Relaxed structures: Pnma LaInO3(110) on P63mc GaN(11-20)

1 cell of LaInO3(110) on 2 of GaN(11-20), with [001] along [1-100]; the film is strained by +2.1% and −3.7% in the plane and +1.1% along its normal. The learned potential PET-MAD placed the film on the substrate, for up to three pairs of terminations. DFT then relaxed up to 6 Å on each side of the interface, with the rest of the substrate held and the rest of the film rigid, and the same atoms of each slab alone.

The interface (48 Ga, 16 In, 16 La, 48 N and 48 O atoms), relaxed in r2SCAN+rVV10:
176
Lattice="0 5.512 0 -10.3655 0 0 0 0 51.2" pbc="T T F"
N -7.115 0.934 6.553
N -1.933 0.934 6.553
N -9.708 4.575 6.554
N -4.525 4.575 6.554
Ga -5.309 0.725 6.782
Ga -0.126 0.725 6.782
Ga -7.901 4.783 6.78
Ga -2.718 4.783 6.78
N -9.723 1.835 8.141
N -4.54 1.835 8.141
Ga -7.774 1.857 8.102
Ga -2.591 1.857 8.102
N -7.133 3.675 8.14
Ga -5.184 3.653 8.101
N -1.95 3.675 8.14
Ga -0.002 3.653 8.101
N -7.143 0.927 9.73
N -1.96 0.927 9.73
N -9.734 4.583 9.73
N -4.551 4.583 9.73
Ga -5.188 0.911 9.758
Ga -0.005 0.911 9.758
Ga -7.779 4.6 9.757
Ga -2.597 4.6 9.757
N -9.727 1.837 11.325
Ga -7.774 1.837 11.325
N -4.544 1.837 11.325
Ga -2.592 1.837 11.325
N -7.135 3.675 11.325
Ga -5.183 3.675 11.325
N -1.953 3.675 11.325
Ga 0 3.675 11.325
N -7.135 0.919 12.916
Ga -5.183 0.919 12.916
N -1.953 0.919 12.916
Ga 0 0.919 12.916
N -9.727 4.593 12.916
Ga -7.774 4.593 12.916
N -4.544 4.593 12.916
Ga -2.592 4.593 12.916
N -9.727 1.837 14.507
Ga -7.774 1.837 14.507
N -4.544 1.837 14.507
Ga -2.592 1.837 14.507
N -7.135 3.675 14.507
Ga -5.183 3.675 14.507
N -1.953 3.675 14.507
Ga 0 3.675 14.507
N -7.135 0.919 16.098
Ga -5.183 0.919 16.098
N -1.953 0.919 16.098
Ga 0 0.919 16.098
N -9.727 4.593 16.098
Ga -7.774 4.593 16.098
N -4.544 4.593 16.098
Ga -2.592 4.593 16.098
N -9.727 1.837 17.689
Ga -7.774 1.837 17.689
N -4.544 1.837 17.689
Ga -2.592 1.837 17.689
N -7.135 3.675 17.689
Ga -5.183 3.675 17.689
N -1.953 3.675 17.689
Ga 0 3.675 17.689
Ga -0.01 0.901 19.237
N -7.124 0.907 19.258
Ga -5.176 0.922 19.292
N -1.96 0.925 19.277
N -9.718 4.589 19.268
Ga -7.763 4.586 19.296
N -4.553 4.588 19.301
Ga -2.603 4.602 19.276
N -9.72 1.822 20.78
Ga -7.768 1.823 20.828
Ga -10.354 3.652 20.839
N -4.546 1.842 20.879
Ga -2.609 1.877 20.851
N -7.143 3.665 20.911
Ga -5.187 3.678 20.919
N -1.948 3.711 20.876
Ga -0.03 0.867 22.322
N -7.075 0.879 22.386
N -9.72 4.568 22.443
Ga -2.625 4.677 22.436
Ga -5.132 0.935 22.538
N -1.97 0.995 22.456
Ga -7.761 4.591 22.534
N -4.56 4.589 22.537
N -9.662 1.788 23.758
Ga -7.754 1.893 23.806
Ga -0.068 3.485 23.89
Ga -2.667 2.035 23.993
N -1.96 3.845 24.047
N -4.535 1.827 24.12
Ga -5.188 3.612 24.159
N -7.129 3.694 24.178
O -7.58 1.252 25.59
O -1.84 1.425 25.597
O -9.908 3.773 25.651
In -2.643 5.036 25.75
La -9.858 0.563 25.799
O -4.595 4.417 25.849
In -7.96 3.293 26.273
La -5.968 0.398 27.135
O -1.393 4.959 27.502
O -8.306 4.816 27.716
O -9.693 1.915 27.799
O -6.572 2.615 27.779
La -1.57 2.632 27.861
O -3.826 1.393 28.088
In -9.996 0.114 28.875
In -4.844 3.018 28.935
O -5.665 4.881 29.405
La -8.104 3.024 29.686
O -2.94 3.544 29.769
O -1.159 1.214 29.986
O -10.276 3.962 30.096
La -3.362 0.309 30.267
O -8.463 0.784 30.288
O -5.607 1.982 30.601
In -6.603 0.186 31.24
In -1.42 2.941 31.239
O -7.709 3.995 31.902
La -9.873 0.075 32.163
O -4.739 5.094 32.241
O -2.909 1.892 32.418
O -1.709 4.642 32.496
O -10.225 2.347 32.667
La -5.117 2.819 32.749
O -7.265 1.235 33.011
In -3.198 0.185 33.674
In -8.379 2.941 33.672
O -9.493 4.647 34.335
La -1.274 3.065 34.597
O -6.531 3.534 34.677
O -4.686 1.238 34.852
O -3.482 3.989 34.928
O -1.655 0.788 35.107
La -6.887 0.293 35.184
O -9.046 1.886 35.444
In -10.155 0.186 36.109
In -4.972 2.941 36.108
O -0.896 3.995 36.77
La -3.06 0.075 37.032
O -8.291 5.094 37.11
O -6.461 1.892 37.287
O -5.261 4.642 37.365
O -3.412 2.347 37.536
La -8.67 2.819 37.617
O -0.452 1.235 37.88
In -6.751 0.185 38.543
In -1.565 2.941 38.541
O -2.672 4.684 39.224
La -4.792 3.08 39.44
O -10.087 3.52 39.535
O -8.29 1.196 39.629
O -7.002 3.955 39.796
La -0.124 0.278 40.038
O -5.231 0.816 40.045
O -2.259 1.94 40.299
In -8.523 2.844 40.906
In -3.37 0.272 41.033
O -4.424 4.039 41.65
O -1.531 5.188 42.002
La -6.652 5.407 41.991
O -10.055 1.797 42.069
O -8.82 4.548 42.106
O -7.046 2.132 42.352
La -1.778 2.887 42.485
O -3.78 1.431 42.897
In -5.198 2.807 43.198
In -10.237 0.046 43.375
O -6.367 4.164 44.07
O -0.386 3.695 44.191
La -8.563 2.947 44.258
O -8.869 0.808 44.659

The strained slab of Pnma LaInO3(110) alone (16 In, 16 La and 48 O atoms), relaxed in r2SCAN+rVV10:
80
Lattice="0 5.512 0 -10.3655 0 0 0 0 33.6" pbc="T T F"
O -9.667 3.564 7.027
La -9.992 0.18 7.383
O -7.807 0.936 7.487
O -1.799 1.413 7.614
In -8.305 2.792 8.316
In -2.985 0.058 8.475
O -4.41 4.205 8.792
La -6.417 0.117 9.213
O -1.137 4.888 9.325
O -9.713 1.781 9.58
O -8.486 4.53 9.626
O -6.64 2.421 9.683
La -1.502 2.65 9.706
O -3.732 1.291 10.03
In -4.804 3.021 10.648
In -10.018 0.074 10.769
O -5.906 4.689 11.393
O -2.942 3.567 11.638
La -8.053 3.022 11.666
O -1.161 1.19 11.896
O -10.258 3.942 12.049
O -8.452 0.753 12.143
La -3.376 0.307 12.237
O -5.508 1.921 12.457
In -6.609 0.18 13.147
In -1.426 2.935 13.145
O -7.714 3.989 13.808
La -9.879 0.07 14.07
O -4.744 5.088 14.148
O -2.914 1.887 14.325
O -1.714 4.636 14.403
O -10.231 2.341 14.574
La -5.123 2.813 14.655
O -7.271 1.23 14.918
In -3.204 0.18 15.581
In -8.384 2.935 15.579
O -9.499 4.642 16.242
La -1.28 3.059 16.503
O -6.536 3.529 16.583
O -4.692 1.232 16.758
O -3.488 3.983 16.834
O -1.66 0.782 17.014
La -6.893 0.287 17.091
O -9.051 1.881 17.351
In -10.161 0.18 18.015
In -4.978 2.935 18.014
O -0.901 3.989 18.677
La -3.066 0.07 18.938
O -8.297 5.088 19.016
O -6.467 1.887 19.193
O -5.267 4.636 19.271
O -3.418 2.341 19.442
La -8.675 2.813 19.524
O -0.458 1.23 19.786
In -6.756 0.18 20.449
In -1.571 2.935 20.447
O -2.678 4.678 21.13
La -4.797 3.075 21.347
O -10.093 3.514 21.441
O -8.296 1.191 21.535
O -7.008 3.949 21.703
La -0.13 0.273 21.945
O -5.237 0.811 21.951
O -2.265 1.935 22.205
In -8.529 2.839 22.813
In -3.376 0.267 22.939
O -4.43 4.033 23.556
O -1.536 5.182 23.909
La -6.658 5.401 23.897
O -10.06 1.791 23.976
O -8.826 4.543 24.013
O -7.052 2.126 24.258
La -1.784 2.881 24.392
O -3.786 1.426 24.804
In -5.204 2.802 25.104
In -10.242 0.04 25.281
O -6.373 4.159 25.977
O -0.391 3.69 26.098
La -8.569 2.942 26.164
O -8.875 0.803 26.565

The interface (48 Ga, 16 In, 16 La, 48 N and 48 O atoms), relaxed in r2SCAN+rVV10:
176
Lattice="0 5.512 0 -10.3655 0 0 0 0 51.2" pbc="T T F"
N -7.115 0.934 6.51
N -1.933 0.934 6.51
N -9.708 4.575 6.51
N -4.525 4.575 6.51
Ga -5.309 0.725 6.738
Ga -0.126 0.725 6.738
Ga -7.901 4.783 6.736
Ga -2.718 4.783 6.736
N -9.723 1.835 8.097
N -4.54 1.835 8.097
Ga -7.774 1.857 8.058
Ga -2.591 1.857 8.058
N -7.133 3.675 8.097
Ga -5.184 3.653 8.058
N -1.95 3.675 8.097
Ga -0.002 3.653 8.058
N -7.143 0.927 9.686
Ga -5.188 0.911 9.714
N -1.96 0.927 9.686
Ga -0.005 0.911 9.714
N -9.734 4.583 9.686
Ga -7.779 4.6 9.714
N -4.551 4.583 9.686
Ga -2.597 4.6 9.714
N -9.727 1.837 11.281
Ga -7.774 1.837 11.281
N -4.544 1.837 11.281
Ga -2.592 1.837 11.281
N -7.135 3.675 11.281
Ga -5.183 3.675 11.281
N -1.953 3.675 11.281
Ga 0 3.675 11.281
N -7.135 0.919 12.872
Ga -5.183 0.919 12.872
N -1.953 0.919 12.872
Ga 0 0.919 12.872
N -9.727 4.593 12.872
Ga -7.774 4.593 12.872
N -4.544 4.593 12.872
Ga -2.592 4.593 12.872
N -9.727 1.837 14.463
Ga -7.774 1.837 14.463
N -4.544 1.837 14.463
Ga -2.592 1.837 14.463
N -7.135 3.675 14.463
Ga -5.183 3.675 14.463
N -1.953 3.675 14.463
Ga 0 3.675 14.463
N -7.135 0.919 16.054
Ga -5.183 0.919 16.054
N -1.953 0.919 16.054
Ga 0 0.919 16.054
N -9.727 4.593 16.054
Ga -7.774 4.593 16.054
N -4.544 4.593 16.054
Ga -2.592 4.593 16.054
N -9.727 1.837 17.646
Ga -7.774 1.837 17.646
N -4.544 1.837 17.646
Ga -2.592 1.837 17.646
N -7.135 3.675 17.646
Ga -5.183 3.675 17.646
N -1.953 3.675 17.646
Ga 0 3.675 17.646
Ga -5.198 0.915 19.204
N -1.937 0.917 19.213
N -9.719 4.593 19.242
N -4.544 4.603 19.21
Ga -2.592 4.601 19.229
Ga -10.357 0.922 19.25
N -7.151 0.911 19.252
Ga -7.766 4.578 19.264
N -4.547 1.848 20.743
Ga -2.593 1.845 20.781
Ga -5.179 3.673 20.783
N -1.953 3.683 20.81
Ga -0.008 3.671 20.802
N -9.726 1.835 20.877
Ga -7.777 1.816 20.867
N -7.135 3.657 20.873
Ga -5.222 0.937 22.322
N -1.913 0.907 22.334
N -4.542 4.651 22.332
N -9.682 4.595 22.43
Ga -2.593 4.621 22.435
Ga -10.363 0.895 22.475
N -7.176 0.88 22.477
Ga -7.738 4.536 22.535
N -4.502 1.931 23.726
Ga -2.614 1.925 23.802
Ga -0.121 3.538 23.75
Ga -5.196 3.661 23.821
N -1.925 3.689 23.965
Ga -7.798 1.752 24.131
N -7.116 3.564 24.116
N -9.769 1.826 24.183
O -2.354 1.089 25.435
O -4.737 4.323 25.523
O -7.242 0.808 25.66
La -4.758 1.156 25.933
In -0.503 1.586 26.114
In -6.818 4.17 26.296
O -8.508 3.493 27.282
La -3.149 4.038 27.407
O -5.637 2.643 27.456
O -1.072 3.036 27.572
O -10.236 0.502 27.734
O -3.177 0.723 27.958
La -7.965 1.335 28.006
O -6.021 5.347 28.075
In -9.96 4.144 28.71
In -4.838 1.425 29.074
O -3.611 3.09 29.514
La -1.476 1.476 29.67
O -6.666 1.975 30.007
O -8.502 5.165 30
O -9.665 2.456 30.059
O -1.199 4.704 30.177
La -6.331 4.265 30.343
O -4.249 0.246 30.692
In -8.243 1.348 31.287
In -3.06 4.105 31.288
O -1.954 2.402 31.949
La -10.155 3.994 32.211
O -4.925 3.501 32.289
O -6.754 0.299 32.466
O -7.954 3.049 32.544
O -9.803 0.754 32.715
La -4.546 1.226 32.797
O -2.398 5.154 33.059
In -1.285 1.347 33.72
In -6.465 4.104 33.722
O -0.17 3.054 34.383
La -8.389 1.472 34.644
O -3.132 1.941 34.725
O -4.977 5.156 34.9
O -6.181 2.396 34.976
La -2.776 4.212 35.232
O -8.008 4.707 35.155
O -0.618 0.293 35.492
In -4.691 1.348 36.155
In -9.873 4.105 36.157
O -8.768 2.402 36.818
La -6.603 3.994 37.08
O -1.372 3.501 37.157
O -3.202 0.299 37.335
O -4.402 3.049 37.413
O -6.251 0.754 37.584
La -0.994 1.226 37.665
O -9.211 5.154 37.927
In -8.098 1.347 38.589
In -2.913 4.104 38.59
O -6.996 3.051 39.188
La -4.794 1.447 39.466
O -9.983 1.936 39.588
O -1.455 5.199 39.77
O -2.616 2.417 39.883
La -9.642 4.21 40.045
O -4.484 4.684 39.995
O -7.438 0.277 40.339
In -6.353 4.075 40.929
In -1.157 1.359 41.136
O -5.328 2.348 41.578
O -8.182 3.375 41.947
La -3.122 4.015 41.984
O -9.94 0.3 42.098
O -0.844 3.202 42.23
O -2.809 0.755 42.42
La -7.744 1.128 42.537
O -5.683 5.146 42.74
In -4.542 1.446 43.326
In -9.725 4.088 43.279
O -3.952 3.319 44.077
O -6.346 1.79 44.437
O -8.276 4.742 44.484
La -6.101 4.021 44.729

The strained slab of Pnma LaInO3(110) alone (16 In, 16 La and 48 O atoms), relaxed in r2SCAN+rVV10:
80
Lattice="0 5.512 0 -10.3655 0 0 0 0 33.6" pbc="T T F"
La -5.031 1.255 7.048
O -2.84 1.978 7.198
O -4.832 4.507 7.288
O -7.226 0.555 7.662
In -1.427 1.342 8.448
In -6.634 4.192 8.403
O -5.494 2.397 9.006
La -3.431 3.9 9.222
O -8.374 3.507 9.306
O -10.327 0.448 9.508
O -1.23 3.062 9.626
O -3.009 0.639 9.74
La -8.051 1.259 9.748
O -5.834 5.105 10.139
In -10.016 4.114 10.596
In -4.822 1.32 10.807
O -3.726 3.025 11.4
La -1.522 1.457 11.696
O -6.688 1.928 11.735
O -8.557 5.17 11.853
O -9.714 2.446 11.967
O -1.191 4.698 12.137
La -6.379 4.199 12.263
O -4.167 0.287 12.532
In -8.252 1.347 13.145
In -3.069 4.105 13.146
O -1.963 2.401 13.808
O -4.933 3.501 14.147
La -10.164 3.994 14.069
O -6.763 0.299 14.324
O -7.963 3.049 14.402
O -9.812 0.754 14.573
La -4.554 1.226 14.655
O -2.407 5.154 14.917
In -1.293 1.347 15.578
In -6.474 4.104 15.58
O -0.178 3.054 16.241
La -8.398 1.472 16.503
O -3.141 1.941 16.583
O -6.189 2.396 16.834
O -4.986 5.156 16.758
O -8.017 4.706 17.013
La -2.785 4.212 17.09
O -0.626 0.293 17.35
In -4.699 1.347 18.014
In -9.882 4.105 18.015
O -8.776 2.401 18.676
La -6.611 3.994 18.938
O -1.381 3.501 19.016
O -3.211 0.299 19.193
O -4.41 3.049 19.271
O -6.259 0.754 19.442
La -1.002 1.226 19.523
O -9.22 5.154 19.786
In -8.106 1.347 20.447
In -2.921 4.104 20.449
O -7.005 3.051 21.047
La -4.802 1.447 21.325
O -9.992 1.936 21.446
O -1.464 5.199 21.629
O -2.624 2.417 21.741
La -9.651 4.21 21.903
O -4.493 4.684 21.853
O -7.447 0.277 22.197
In -6.361 4.075 22.787
In -1.165 1.359 22.994
O -5.337 2.348 23.436
O -8.19 3.375 23.805
La -3.131 4.015 23.842
O -9.949 0.3 23.957
O -0.852 3.202 24.088
O -2.817 0.755 24.278
La -7.753 1.128 24.395
O -5.692 5.146 24.598
In -9.733 4.088 25.137
In -4.551 1.446 25.185
O -3.96 3.319 25.935
O -6.354 1.79 26.295
O -8.285 4.742 26.342
La -6.11 4.021 26.588
